Relaxed crystal structures

Sc2SbS5 (P-3m1), relaxed in r2SCAN+rVV10:
{"group": "P-3m1", "cell": {"a": 3.633, "c": 15.506}, "sites": [["Sc", "2d", "1/3", "2/3", 0.3815], ["Sb", "1a", 0, 0, 0], ["S", "1b", 0, 0, 0.5], ["S", "2c", 0, 0, 0.2948], ["S", "2d", "1/3", "2/3", 0.8994]]}

Sc2SbS5 (P-1), relaxed in r2SCAN+rVV10:
{"group": "P-1", "cell": {"a": 3.745, "b": 5.237, "c": 18.521, "alpha": 94, "beta": 84.06, "gamma": 90.02}, "sites": [["S", "2i", 0.9863, 0.1821, 0.0271], ["Sc", "2i", 0.4361, 0.1629, 0.1252], ["S", "2i", 0.4305, 0.6672, 0.1358], ["S", "2i", 0.8868, 0.1885, 0.2211], ["Sc", "2i", 0.8825, 0.6898, 0.2316], ["S", "2i", 0.3315, 0.7167, 0.3291], ["Sb", "2i", 0.7949, 0.7367, 0.4378], ["S", "2i", 0.7773, 0.2389, 0.4562]]}

ScS2 (C2/m), relaxed in r2SCAN+rVV10:
{"group": "C2/m", "cell": {"a": 13.406, "b": 3.729, "c": 5.087, "beta": 99.59}, "sites": [["Sc", "4i", 0.1736, 0, 0.7167], ["S", "4i", 0.1892, 0, 0.2234], ["S", "4i", 0.0376, 0.5, 0.6969]]}

Sc2SbS5 (C2/m), relaxed in r2SCAN+rVV10:
{"group": "C2/m", "cell": {"a": 16.461, "b": 3.744, "c": 12.75, "beta": 112.44}, "sites": [["Sc", "4i", 0.3418, 0, 0.105], ["Sc", "4i", 0.5241, 0.5, 0.3258], ["S", "4i", 0.3256, 0.5, 0.9567], ["S", "4i", 0.5108, 0, 0.1799], ["S", "4i", 0.356, 0.5, 0.2498], ["S", "4i", 0.5552, 0, 0.4783], ["S", "4i", 0.6941, 0.5, 0.372], ["Sb", "4i", 0.682, 0, 0.2294]]}

Sc2SbS5 (P-1), relaxed in r2SCAN+rVV10:
{"group": "P-1", "cell": {"a": 9.944, "b": 10.712, "c": 7.53, "alpha": 90.24, "beta": 99.57, "gamma": 108.24}, "sites": [["Sc", "2i", 0.2991, 0.7141, 0.4629], ["Sc", "2i", 0.2787, 0.7078, 0.9369], ["Sc", "2i", 0.0938, 0.4015, 0.6498], ["Sc", "2i", 0.082, 0.9213, 0.1373], ["Sb", "2i", 0.2916, 0.0735, 0.707], ["Sb", "2i", 0.5248, 0.4626, 0.2503], ["S", "2i", 0.098, 0.1483, 0.128], ["S", "2i", 0.1137, 0.6782, 0.1735], ["S", "2i", 0.2766, 0.4696, 0.9372], ["S", "2i", 0.3064, 0.9564, 0.9716], ["S", "2i", 0.0949, 0.1539, 0.6266], ["S", "2i", 0.0941, 0.644, 0.6456], ["S", "2i", 0.296, 0.4712, 0.4637], ["S", "2i", 0.2957, 0.9565, 0.4445], ["S", "2i", 0.5199, 0.2306, 0.2479], ["S", "2i", 0.5132, 0.2544, 0.7612]]}

Sc4Sb2S9 (C2/m), relaxed in r2SCAN+rVV10:
{"group": "C2/m", "cell": {"a": 16.47, "b": 3.713, "c": 11.746, "beta": 106.22}, "sites": [["Sc", "4i", 0.3307, 0, 0.1105], ["Sc", "4i", 0.4948, 0.5, 0.3443], ["S", "4i", 0.3308, 0.5, 0.9575], ["S", "4i", 0.4932, 0, 0.1945], ["S", "4i", 0.3315, 0.5, 0.2635], ["S", "2d", 0.5, 0, 0.5], ["S", "4i", 0.6621, 0.5, 0.3909], ["Sb", "4i", 0.6626, 0, 0.2423]]}

Sc2SbS5 (P-1), relaxed in r2SCAN+rVV10:
{"group": "P-1", "cell": {"a": 6.637, "b": 7.52, "c": 15.662, "alpha": 83.13, "beta": 77.98, "gamma": 90.41}, "sites": [["Sc", "2i", 0.0263, 0.841, 0.1025], ["Sc", "2i", 0.0302, 0.359, 0.1018], ["Sc", "2i", 0.0868, 0.0498, 0.3048], ["Sc", "2i", 0.0976, 0.5535, 0.298], ["S", "2i", 0.2359, 0.1193, 0.0025], ["S", "2i", 0.228, 0.6298, -0.0005], ["S", "2i", 0.2859, 0.837, 0.2024], ["S", "2i", 0.2922, 0.3165, 0.2052], ["S", "2i", 0.8287, 0.0767, 0.1948], ["S", "2i", 0.8461, 0.5728, 0.1971], ["S", "2i", 0.8912, 0.7688, 0.4002], ["S", "2i", 0.8444, 0.2849, 0.3801], ["S", "2i", 0.3394, 0.0377, 0.4057], ["S", "2i", 0.3539, 0.5198, 0.4006], ["Sb", "2i", 0.1902, 0.7569, 0.4646], ["Sb", "2i", 0.5366, 0.105, 0.1095]]}

Sc2SbS5 (C2/m), relaxed in r2SCAN+rVV10:
{"group": "C2/m", "cell": {"a": 18.546, "b": 3.738, "c": 12.727, "beta": 123.01}, "sites": [["Sc", "4i", 0.3365, 0.5, -0.0086], ["Sc", "4i", 0.017, 0.5, 0.6958], ["S", "4i", 0.173, 0.5, 0.874], ["S", "4i", 0.3471, 0, 0.8662], ["S", "4i", 0.0551, 0, 0.5914], ["S", "4i", -0.0009, 0, 0.8213], ["S", "4i", 0.8518, 0.5, 0.5575], ["Sb", "4i", 0.8374, 0, 0.69]]}

Sc2SbS7 (C2), relaxed in r2SCAN+rVV10:
{"group": "C2", "cell": {"a": 16.232, "b": 3.792, "c": 17.557, "beta": 120.34}, "sites": [["Sc", "4c", 0.3532, 0, 0.0817], ["Sc", "4c", 0.5699, 0.5565, 0.2721], ["S", "4c", 0.3255, 0.5009, 0.97], ["S", "4c", 0.5351, 0.0422, 0.1608], ["S", "4c", 0.3808, 0.4962, 0.1923], ["S", "4c", 0.6492, 0.0605, 0.395], ["S", "4c", 0.7456, 0.5165, 0.2904], ["Sb", "4c", 0.7092, 0.0191, 0.1792], ["S", "4c", 0.5232, -0.1232, 0.3806], ["S", "4c", 0.5598, 0.5783, 0.4975]]}

Sc2SbS5 (P-1), relaxed in r2SCAN+rVV10:
{"group": "P-1", "cell": {"a": 8.405, "b": 3.751, "c": 12.548, "alpha": 89.25, "beta": 106.09, "gamma": 76.42}, "sites": [["Sc", "2i", 0.6541, 0.664, 0.1058], ["Sc", "2i", -0.0167, -0.0304, 0.3467], ["S", "2i", 0.6714, 0.1602, 0.9684], ["S", "2i", 0.9755, 0.4843, 0.2114], ["S", "2i", 0.6451, 0.161, 0.2465], ["S", "2i", 0.1272, 0.5254, 0.529], ["S", "2i", 0.3281, 0.8229, 0.3655], ["Sb", "2i", 0.3158, 0.3328, 0.2259]]}

Sc2SbS5 (C2), relaxed in r2SCAN+rVV10:
{"group": "C2", "cell": {"a": 16.425, "b": 3.728, "c": 60.579, "beta": 95.29}, "sites": [["Sc", "4c", 0.3159, 0, 0.0206], ["Sc", "4c", 0.4485, 0.5, 0.0644], ["S", "4c", 0.3368, 0.5, 0.9921], ["S", "4c", 0.4669, 0, 0.0364], ["S", "4c", 0.296, 0.5, 0.0492], ["S", "4c", 0.6096, 0.5, 0.073], ["Sb", "4c", 0.6301, 0, 0.0453], ["S", "4c", 0.4324, 0, 0.0935], ["Sc", "4c", 0.5488, 0.0001, 0.1663], ["Sc", "4c", 0.4162, 0.5, 0.1225], ["S", "4c", 0.5279, 0.5001, 0.1949], ["S", "4c", 0.3978, 0, 0.1505], ["S", "4c", 0.5687, 0.5, 0.1378], ["S", "4c", 0.2551, 0.5, 0.1139], ["Sb", "4c", 0.2346, 0, 0.1417], ["Sc", "4c", 0.1806, 0.0001, 0.2076], ["Sc", "4c", 0.3132, 0.5001, 0.2514], ["S", "4c", 0.2015, 0.5001, 0.179], ["S", "4c", 0.3317, 0.0001, 0.2234], ["S", "4c", 0.1607, 0.5001, 0.2361], ["S", "4c", 0.4743, 0.5001, 0.26], ["Sb", "4c", 0.4948, 0.0001, 0.2322], ["S", "4c", 0.297, 0.0002, 0.2804], ["Sc", "4c", 0.4134, 0.0007, 0.3534], ["Sc", "4c", 0.281, 0.5002, 0.3095], ["S", "4c", 0.3912, 0.5006, 0.3817], ["S", "4c", 0.2626, 0.0002, 0.3374], ["S", "4c", 0.4336, 0.5003, 0.3248], ["S", "4c", 0.1197, 0.5001, 0.301], ["Sb", "4c", 0.0992, 0.0002, 0.3287], ["Sc", "4c", 0.044, -0.0009, 0.3947], ["Sc", "4c", 0.1724, 0.5556, 0.4423], ["S", "4c", 0.0664, 0.5, 0.3663], ["S", "4c", 0.19, 0.0422, 0.4141], ["S", "4c", 0.0202, 0.4953, 0.4227], ["S", "4c", 0.1954, 0.0601, 0.4734], ["S", "4c", 0.3391, 0.5151, 0.4474], ["Sb", "4c", 0.3549, 0.0166, 0.4192], ["S", "4c", 0.0772, 0.8761, 0.4699], ["S", "4c", 0.0603, 0.5785, 0.4995]]}

Sc2SbS5 (P-1), relaxed in r2SCAN+rVV10:
{"group": "P-1", "cell": {"a": 6.757, "b": 3.742, "c": 15.789, "alpha": 89.28, "beta": 108.01, "gamma": 73.68}, "sites": [["Sc", "2i", 0.2003, 0.1274, 0.9512], ["Sc", "2i", 0.1906, 0.1619, 0.2665], ["S", "2i", 0.0775, 0.226, 0.0925], ["S", "2i", 0.5021, 0.5748, 0.0648], ["S", "2i", 0.4689, 0.5212, 0.2938], ["S", "2i", 0.8962, 0.8139, 0.2277], ["S", "2i", 0.1178, 0.1897, 0.4206], ["Sb", "2i", 0.8198, 0.8463, 0.3733]]}

Sc2SbS5 (Imm2), relaxed in r2SCAN+rVV10:
{"group": "Imm2", "cell": {"a": 5.202, "b": 11.973, "c": 11.618}, "sites": [["Sc", "4d", 0, 0.1499, 0], ["Sc", "4d", 0, 0.1531, 0.3227], ["Sb", "4d", 0, 0.1562, 0.6594], ["S", "2a", 0, 0, 0.1651], ["S", "2a", 0, 0, 0.4636], ["S", "4c", 0.1999, 0, 0.8697], ["S", "4d", 0, 0.2958, 0.5042], ["S", "4d", 0, 0.2988, 0.1587], ["S", "4d", 0, 0.2977, 0.8264]]}
